Relaxed structures from a DFT study of RuCl2(CO)3 adsorbed on Ru/Si-terminated CsCl-type RuSi(110)

They can include metastable forms and reference structures, such as a clean host or a free molecule. Learned potentials proposed many of the starting structures, and made any amorphous part.

A slab (C3Cl2O3Ru33Si32), relaxed in rev-vdW-DF2 with the first 32 atoms held:
73
Lattice="10.1525 0 0 -3.3842 9.5719 0 0 0 25" pbc="T T F"
Ru 0.846 1.196 6
Si 3.384 1.196 6
Ru 5.922 1.196 6
Si 8.46 1.196 6
Si 0 3.59 6
Ru 2.538 3.59 6
Si 5.076 3.59 6
Ru 7.614 3.59 6
Ru -0.846 5.982 6
Si 1.692 5.982 6
Ru 4.23 5.982 6
Si 6.768 5.982 6
Si -1.692 8.375 6
Ru 0.846 8.375 6
Si 3.384 8.375 6
Ru 5.922 8.375 6
Si 0 0 8.072
Ru 2.538 0 8.072
Si 5.076 0 8.072
Ru 7.614 0 8.072
Ru -0.846 2.393 8.072
Si 1.692 2.393 8.072
Ru 4.23 2.393 8.072
Si 6.768 2.393 8.072
Si -1.692 4.786 8.072
Ru 0.846 4.786 8.072
Si 3.384 4.786 8.072
Ru 5.922 4.786 8.072
Ru -2.538 7.179 8.072
Si 0 7.179 8.072
Ru 2.538 7.179 8.072
Si 5.076 7.179 8.072
Ru 0.875 1.178 10.12
Ru 5.918 1.196 10.071
Ru 2.514 3.604 10.103
Ru 7.613 3.594 10.071
Ru -0.851 5.992 10.143
Ru 4.209 6.001 10.103
Ru 0.836 8.377 10.143
Ru 5.95 8.355 10.12
Si 3.388 1.212 10.204
Si 8.457 1.199 10.166
Si 0.002 3.579 10.187
Si 5.07 3.594 10.158
Si 1.715 5.966 10.213
Si 6.755 5.974 10.204
Si -1.695 8.377 10.177
Si 3.395 8.377 10.187
Ru 7.607 0.03 12.11
Ru 4.255 2.427 12.119
Ru 9.275 2.39 12.11
Ru 5.899 4.752 12.12
Si 0.047 7.146 12.13
Si 5.089 0.087 12.185
Si 1.714 2.391 12.236
Ru 0.855 4.736 12.183
Si 8.383 4.745 12.186
Ru 2.589 7.187 12.182
Si 5.085 7.16 12.236
Ru 2.489 0.012 12.252
Si 10.114 0.028 12.272
Si 6.776 2.388 12.329
Si 3.374 4.793 12.305
Ru 7.587 7.223 12.253
C 2.426 0.039 14.428
C 7.54 7.281 14.428
Ru -0.654 7.643 14.418
Cl -0.051 5.179 14.503
Cl 1.87 7.893 14.503
O 2.293 0.96 15.152
O 6.626 7.108 15.152
C -0.694 7.671 16.379
O -0.75 7.711 17.52

A slab (C3Cl2O3Ru33Si32), relaxed in rev-vdW-DF2 with the first 32 atoms held:
73
Lattice="10.1525 0 0 -3.3842 9.5719 0 0 0 25" pbc="T T F"
Ru 0.846 1.196 6
Si 3.384 1.196 6
Ru 5.922 1.196 6
Si 8.46 1.196 6
Si 0 3.59 6
Ru 2.538 3.59 6
Si 5.076 3.59 6
Ru 7.614 3.59 6
Ru -0.846 5.982 6
Si 1.692 5.982 6
Ru 4.23 5.982 6
Si 6.768 5.982 6
Si -1.692 8.375 6
Ru 0.846 8.375 6
Si 3.384 8.375 6
Ru 5.922 8.375 6
Si 0 0 8.072
Ru 2.538 0 8.072
Si 5.076 0 8.072
Ru 7.614 0 8.072
Ru -0.846 2.393 8.072
Si 1.692 2.393 8.072
Ru 4.23 2.393 8.072
Si 6.768 2.393 8.072
Si -1.692 4.786 8.072
Ru 0.846 4.786 8.072
Si 3.384 4.786 8.072
Ru 5.922 4.786 8.072
Ru -2.538 7.179 8.072
Si 0 7.179 8.072
Ru 2.538 7.179 8.072
Si 5.076 7.179 8.072
Ru 0.842 1.196 10.076
Ru 5.965 1.175 10.111
Ru 2.539 3.591 10.077
Ru 7.579 3.617 10.139
Ru -0.882 6.006 10.101
Ru 4.271 5.96 10.13
Ru 0.85 8.378 10.082
Ru 5.927 8.367 10.132
Si 3.39 1.204 10.159
Si 8.465 1.2 10.208
Si 0.001 3.59 10.171
Si 5.076 3.58 10.205
Si 1.68 5.975 10.162
Si 6.773 5.986 10.226
Si -1.677 8.393 10.183
Si 3.383 8.38 10.193
Ru 2.563 0.038 12.111
Ru -0.816 2.408 12.126
Ru 4.218 2.373 12.113
Ru 0.832 4.785 12.108
Ru 2.512 7.152 12.102
Si 0.036 0.051 12.172
Si 6.762 2.373 12.232
Si 3.351 4.729 12.206
Si 5.019 7.138 12.218
Ru -2.519 7.213 12.191
Si 0.011 7.182 12.231
Ru 4.215 9.556 12.211
Si 1.7 2.426 12.345
Si -1.669 4.777 12.263
Ru 5.947 4.78 12.329
Si 1.685 9.559 12.264
C 6.084 4.555 14.474
Cl -2.452 7.303 14.619
Cl 4.603 8.961 14.593
Ru 5.384 6.41 14.746
O 6.428 3.643 15.142
C 3.675 5.774 15.132
O 2.66 5.374 15.512
C 5.644 6.49 16.634
O 5.819 6.499 17.768
